Crystal record: LaHfP2 (R-3m)

This crystal was modelled from SrHfP2 (R-3m; itself a constructed crystal) by replacing Sr by La.

How was it computed?
We optimised the atoms and lattice with plane-wave r2SCAN in our DFT code, keeping the symmetry. For comparison we relaxed it with the hybrid HSE06 (our DFT code).

Computing times, on virtual CPUs of a shared AMD EPYC server
Method | k-points | One run
r2SCAN (our DFT code) | 11×11×11 | 47 s on 1 CPU
MS2 (VASP) | 11×11×11 | not given
mBEEF (VASP) | 11×11×11 | not given
HSE06 (our DFT code) | 9×9×9 | 34 s on 6 CPUs
One run is the wall time to compute the 4-atom cell from scratch, at fixed geometry with those k-points, plus any analysis of its bands, orbitals and charges, which differs between methods.

The formation energy's elemental references include orthorhombic P. The plasma energy is the unscreened one, from the bands' slopes on the Fermi surface, which was sampled on a fine grid of its own, and not on the k-mesh. It is not the plasmon's energy, which is shifted by transitions between bands. Among metals that have been measured, Drude fits to optical data mostly come within 10% of such values for simple and noble metals. They are up to about 40% lower for transition metals and their compounds, and lower still for strongly correlated ones. The mean over directions is a root mean square. Spin-orbit coupling can matter with Hf: in tests on metals with 5d elements, it lowered the plasma energy by 5% typically and 17% at most. The resistivity is only the part that phonons cause in a perfect, ordered crystal, by the Boltzmann equation with harmonic phonons and no thermal expansion. In tests, half of 74 compounds measured 1.1 to 2 times r2SCAN's value, or 1.2 to 2.1 times PBEsol's, in part from their defects. A quarter measured more, carbides often several times as much, and a few about a third less than was computed. Spin-orbit coupling is left out, and can matter with Hf: in tests with Ta, W, Re, Ir and Pt, leaving it out put the resistivity 4 to 36% low. The mean over directions is the inverse of the mean conductivity, and is near a polycrystal's value. HSE06 tends to make a metal's bands too wide and its moments too large, so a GGA is often nearer to measurement.

Where are the atoms?
data_LaHfP2
_symmetry_space_group_name_H-M 'R-3m'
_symmetry_Int_Tables_number 166
_cell_length_a 3.925
_cell_length_b 3.925
_cell_length_c 19.837
_cell_angle_alpha 90
_cell_angle_beta 90
_cell_angle_gamma 120
loop_
_atom_site_label
_atom_site_fract_x
_atom_site_fract_y
_atom_site_fract_z
P1 0 0 0.2382
La1 0 0 0
Hf1 0 0 0.5

What does the calculation predict?
Method | Formation energy (eV/atom) | Volume per atom (Å³) | Resistivity from phonons at 300 K (mean over directions), in μΩ cm | Drude plasma energy (mean over directions), in eV
r2SCAN | −1.607 | 22.05 | 18.9 | 4.74
HSE06 | −1.594 | 21.88 | n/a | n/a

It has no band gap in r2SCAN, and the states at the Fermi level are mainly Hf d and La d. It has none in HSE06 either.

What is known of its stability?
At 0 K, r2SCAN finds no imaginary vibration in a supercell of 256 atoms.